Relaxed structures from a DFT study of 1,3-dimethylimidazol-2-ylidene adsorbed on bare W(110)

They can include metastable forms and reference structures, such as a clean host or a free molecule. Learned potentials proposed many of the starting structures, and made any amorphous part.

A slab (C5H8N2W64), relaxed in rev-vdW-DF2 with the first 32 atoms held:
79
Lattice="10.9873 0 0 -3.6624 10.3589 0 0 0 28.0924" pbc="T T F"
W 0.916 1.295 5.016
W 3.662 1.295 5.016
W 6.409 1.295 5.016
W 9.156 1.295 5.016
W 0 3.885 5.016
W 2.747 3.885 5.016
W 5.494 3.885 5.016
W 8.24 3.885 5.016
W -0.916 6.474 5.016
W 1.831 6.474 5.016
W 4.578 6.474 5.016
W 7.325 6.474 5.016
W -1.831 9.064 5.016
W 0.916 9.064 5.016
W 3.662 9.064 5.016
W 6.409 9.064 5.016
W 0 0 7.259
W 2.747 0 7.259
W 5.494 0 7.259
W 8.24 0 7.259
W -0.916 2.59 7.259
W 1.831 2.59 7.259
W 4.578 2.59 7.259
W 7.325 2.59 7.259
W -1.831 5.179 7.259
W 0.916 5.179 7.259
W 3.662 5.179 7.259
W 6.409 5.179 7.259
W -2.747 7.77 7.259
W 0 7.77 7.259
W 2.747 7.77 7.259
W 5.494 7.77 7.259
W 0.909 1.298 9.491
W 3.663 1.287 9.508
W 6.405 1.298 9.509
W 9.142 1.302 9.514
W 0.005 3.885 9.505
W 2.763 3.873 9.515
W 5.501 3.886 9.508
W 8.246 3.897 9.485
W -0.916 6.475 9.515
W 1.832 6.469 9.505
W 4.573 6.479 9.491
W 7.32 6.479 9.508
W -1.837 9.067 9.508
W 0.905 9.055 9.485
W 3.651 9.075 9.514
W 6.402 9.07 9.503
W 6.408 5.223 11.643
W -0.957 10.346 11.643
W 10.979 0.012 11.679
W -0.897 2.601 11.651
W 1.822 2.584 11.676
W 7.325 2.627 11.723
W -1.824 5.19 11.668
W 0.909 5.184 11.685
W 3.664 5.191 11.676
W 2.742 7.748 11.651
W -0.008 7.759 11.667
W 5.48 7.773 11.679
W 8.236 7.772 11.682
W 1.796 10.347 11.723
W 4.556 2.605 11.795
W 4.635 10.318 11.755
C 7.134 0.781 13.321
N 5.832 0.267 13.787
C 4.946 1.431 13.817
N 7.183 2.18 13.787
C 5.79 2.626 13.817
H 4.059 1.333 14.442
H 5.586 3.495 14.442
H 9.06 2.122 14.691
H 2.855 8.877 14.691
C 8.064 2.532 14.908
C 2.13 9.676 14.905
H 8.13 3.627 14.977
H 1.122 9.243 14.968
H 7.678 2.107 15.849
H 2.394 10.181 15.849

A slab (C5H8N2W64), relaxed in vdW-DF2 with the first 32 atoms held:
79
Lattice="11.2424 0 0 -3.7475 10.5994 0 0 0 28.7448" pbc="T T F"
W 0.937 1.325 5.133
W 3.747 1.325 5.133
W 6.558 1.325 5.133
W 9.369 1.325 5.133
W 0 3.975 5.133
W 2.811 3.975 5.133
W 5.622 3.975 5.133
W 8.431 3.975 5.133
W -0.937 6.625 5.133
W 1.873 6.625 5.133
W 4.684 6.625 5.133
W 7.495 6.625 5.133
W -1.874 9.274 5.133
W 0.937 9.274 5.133
W 3.747 9.274 5.133
W 6.558 9.274 5.133
W 0 0 7.428
W 2.811 0 7.428
W 5.622 0 7.428
W 8.431 0 7.428
W -0.937 2.65 7.428
W 1.873 2.65 7.428
W 4.684 2.65 7.428
W 7.495 2.65 7.428
W -1.874 5.299 7.428
W 0.937 5.299 7.428
W 3.747 5.299 7.428
W 6.558 5.299 7.428
W -2.811 7.95 7.428
W 0 7.95 7.428
W 2.811 7.95 7.428
W 5.622 7.95 7.428
W 0.931 1.327 9.714
W 3.751 1.318 9.736
W 6.554 1.328 9.741
W 9.353 1.332 9.741
W 0.007 3.975 9.728
W 2.832 3.959 9.743
W 5.629 3.974 9.737
W 8.439 3.991 9.705
W -0.938 6.625 9.738
W 1.875 6.618 9.728
W 4.68 6.629 9.714
W 7.489 6.632 9.731
W -1.882 9.278 9.731
W 0.924 9.262 9.705
W 3.735 9.287 9.741
W 6.544 9.284 9.731
W -0.912 2.666 11.921
W -1.862 5.317 11.939
W 6.564 5.35 11.915
W -0.012 7.933 11.939
W 2.804 7.921 11.921
W -0.982 10.577 11.915
W 11.225 0.014 11.955
W 1.87 2.637 11.952
W 7.512 2.707 11.987
W 0.934 5.302 11.958
W 3.758 5.308 11.952
W 5.602 7.961 11.956
W 8.425 7.955 11.959
W 1.825 10.564 11.986
W 4.655 2.671 12.095
W 4.736 10.564 12.056
C 7.294 0.807 13.657
N 5.963 0.298 14.11
N 7.334 2.231 14.111
C 5.094 1.485 14.215
C 5.927 2.659 14.216
H 4.199 1.377 14.809
H 5.732 3.541 14.807
H 9.219 2.179 15.04
H 2.893 9.141 15.047
C 8.228 2.577 15.254
H 8.282 3.662 15.341
H 1.182 9.534 15.347
C 2.188 9.945 15.257
H 7.842 2.14 16.181
H 2.473 10.458 16.181
